Relaxed structures from a DFT study of a single Ir adatom on Ir(111) with Mn in a quarter of its top layer

They can include metastable forms and reference structures, such as a clean host or a free molecule. Learned potentials proposed many of the starting structures, and made any amorphous part.

A clean slab (Ir60Mn4, net moment 10.7 μB), relaxed in r2SCAN+rVV10 with the first 32 atoms held:
64
Lattice="10.8442 0 0 5.4221 9.3913 0 0 0 22.1" pbc="T T F"
Ir 1.355 0.783 2
Ir 4.067 0.783 2
Ir 6.778 0.783 2
Ir 9.489 0.783 2
Ir 2.711 3.13 2
Ir 5.422 3.13 2
Ir 8.133 3.13 2
Ir 10.844 3.13 2
Ir 4.067 5.478 2
Ir 6.778 5.478 2
Ir 9.489 5.478 2
Ir 12.2 5.478 2
Ir 5.422 7.826 2
Ir 8.133 7.826 2
Ir 10.844 7.826 2
Ir 13.555 7.826 2
Ir 2.711 1.565 4.214
Ir 5.422 1.565 4.214
Ir 8.133 1.565 4.214
Ir 10.844 1.565 4.214
Ir 4.067 3.913 4.214
Ir 6.778 3.913 4.214
Ir 9.489 3.913 4.214
Ir 12.2 3.913 4.214
Ir 5.422 6.261 4.214
Ir 8.133 6.261 4.214
Ir 10.844 6.261 4.214
Ir 13.555 6.261 4.214
Ir 6.778 8.609 4.214
Ir 9.489 8.609 4.214
Ir 12.2 8.609 4.214
Ir 14.911 8.609 4.214
Ir 0.001 0.001 6.393
Ir 2.71 0.001 6.393
Ir 5.423 0.001 6.393
Ir 8.132 0.001 6.393
Ir 1.355 2.346 6.393
Ir 4.067 2.348 6.416
Ir 6.778 2.346 6.393
Ir 9.489 2.348 6.416
Ir 2.712 4.696 6.393
Ir 5.421 4.696 6.393
Ir 8.134 4.696 6.393
Ir 10.843 4.696 6.393
Ir 4.067 7.042 6.393
Ir 6.778 7.043 6.416
Ir 9.489 7.042 6.393
Ir 12.2 7.043 6.416
Ir 4.067 0.795 8.56
Ir 9.489 0.795 8.56
Ir 2.722 3.124 8.56
Ir 5.411 3.124 8.56
Ir 8.144 3.124 8.56
Ir 10.833 3.124 8.56
Ir 6.778 5.491 8.56
Ir 12.2 5.491 8.56
Ir 5.433 7.82 8.56
Ir 8.122 7.82 8.56
Ir 10.855 7.82 8.56
Ir 13.544 7.82 8.56
Mn 1.355 0.783 8.733
Mn 6.778 0.783 8.733
Mn 4.067 5.478 8.733
Mn 9.489 5.478 8.733

A clean slab (Ir60Mn4, net moment 9.5 μB), relaxed in PBEsol with the first 32 atoms held:
64
Lattice="10.834 0 0 5.417 9.3825 0 0 0 22.0792" pbc="T T F"
Ir 1.354 0.782 1.998
Ir 4.063 0.782 1.998
Ir 6.771 0.782 1.998
Ir 9.48 0.782 1.998
Ir 2.708 3.127 1.998
Ir 5.417 3.127 1.998
Ir 8.126 3.127 1.998
Ir 10.834 3.127 1.998
Ir 4.063 5.473 1.998
Ir 6.771 5.473 1.998
Ir 9.48 5.473 1.998
Ir 12.188 5.473 1.998
Ir 5.417 7.819 1.998
Ir 8.126 7.819 1.998
Ir 10.834 7.819 1.998
Ir 13.543 7.819 1.998
Ir 2.708 1.564 4.21
Ir 5.417 1.564 4.21
Ir 8.126 1.564 4.21
Ir 10.834 1.564 4.21
Ir 4.063 3.909 4.21
Ir 6.771 3.909 4.21
Ir 9.48 3.909 4.21
Ir 12.188 3.909 4.21
Ir 5.417 6.255 4.21
Ir 8.126 6.255 4.21
Ir 10.834 6.255 4.21
Ir 13.543 6.255 4.21
Ir 6.771 8.601 4.21
Ir 9.48 8.601 4.21
Ir 12.188 8.601 4.21
Ir 14.897 8.601 4.21
Ir 0.004 0.002 6.393
Ir 2.704 0.002 6.393
Ir 5.421 0.002 6.393
Ir 8.121 0.002 6.393
Ir 1.354 2.341 6.393
Ir 4.063 2.346 6.405
Ir 6.771 2.341 6.393
Ir 9.48 2.346 6.405
Ir 2.713 4.694 6.393
Ir 5.413 4.694 6.393
Ir 8.13 4.694 6.393
Ir 10.83 4.694 6.393
Ir 4.063 7.032 6.393
Ir 6.771 7.037 6.405
Ir 9.48 7.032 6.393
Ir 12.188 7.037 6.405
Ir 4.063 0.793 8.546
Ir 9.48 0.793 8.546
Ir 2.718 3.122 8.546
Ir 5.407 3.122 8.546
Ir 8.135 3.122 8.546
Ir 10.824 3.122 8.546
Ir 6.771 5.484 8.546
Ir 12.188 5.484 8.546
Ir 5.427 7.813 8.546
Ir 8.116 7.813 8.546
Ir 10.844 7.813 8.546
Ir 13.533 7.813 8.546
Mn 1.354 0.782 8.605
Mn 6.771 0.782 8.605
Mn 4.063 5.473 8.605
Mn 9.48 5.473 8.605

A clean slab (Ir60Mn4, net moment 10.6 μB), relaxed in RPBE with the first 32 atoms held:
64
Lattice="10.9924 0 0 5.4962 9.5197 0 0 0 22.4021" pbc="T T F"
Ir 1.374 0.793 2.027
Ir 4.122 0.793 2.027
Ir 6.87 0.793 2.027
Ir 9.618 0.793 2.027
Ir 2.748 3.173 2.027
Ir 5.496 3.173 2.027
Ir 8.244 3.173 2.027
Ir 10.992 3.173 2.027
Ir 4.122 5.553 2.027
Ir 6.87 5.553 2.027
Ir 9.618 5.553 2.027
Ir 12.366 5.553 2.027
Ir 5.496 7.933 2.027
Ir 8.244 7.933 2.027
Ir 10.992 7.933 2.027
Ir 13.741 7.933 2.027
Ir 2.748 1.587 4.271
Ir 5.496 1.587 4.271
Ir 8.244 1.587 4.271
Ir 10.992 1.587 4.271
Ir 4.122 3.967 4.271
Ir 6.87 3.967 4.271
Ir 9.618 3.967 4.271
Ir 12.367 3.967 4.271
Ir 5.496 6.346 4.271
Ir 8.244 6.346 4.271
Ir 10.992 6.346 4.271
Ir 13.741 6.346 4.271
Ir 6.87 8.726 4.271
Ir 9.618 8.726 4.271
Ir 12.366 8.726 4.271
Ir 15.115 8.726 4.271
Ir 0.002 0.001 6.479
Ir 2.746 0.001 6.479
Ir 5.498 0.001 6.479
Ir 8.242 0.001 6.479
Ir 1.374 2.377 6.479
Ir 4.122 2.38 6.498
Ir 6.87 2.377 6.479
Ir 9.618 2.38 6.498
Ir 2.75 4.761 6.479
Ir 5.494 4.761 6.479
Ir 8.247 4.761 6.479
Ir 10.99 4.761 6.479
Ir 4.122 7.137 6.479
Ir 6.87 7.14 6.498
Ir 9.618 7.137 6.479
Ir 12.367 7.14 6.498
Ir 4.122 0.805 8.672
Ir 9.618 0.805 8.672
Ir 2.758 3.167 8.672
Ir 5.486 3.167 8.672
Ir 8.255 3.167 8.672
Ir 10.982 3.167 8.672
Ir 6.87 5.565 8.672
Ir 12.366 5.565 8.672
Ir 5.506 7.927 8.672
Ir 8.234 7.927 8.672
Ir 11.003 7.927 8.672
Ir 13.73 7.927 8.672
Mn 1.374 0.793 8.796
Mn 6.87 0.793 8.796
Mn 4.122 5.553 8.796
Mn 9.618 5.553 8.796
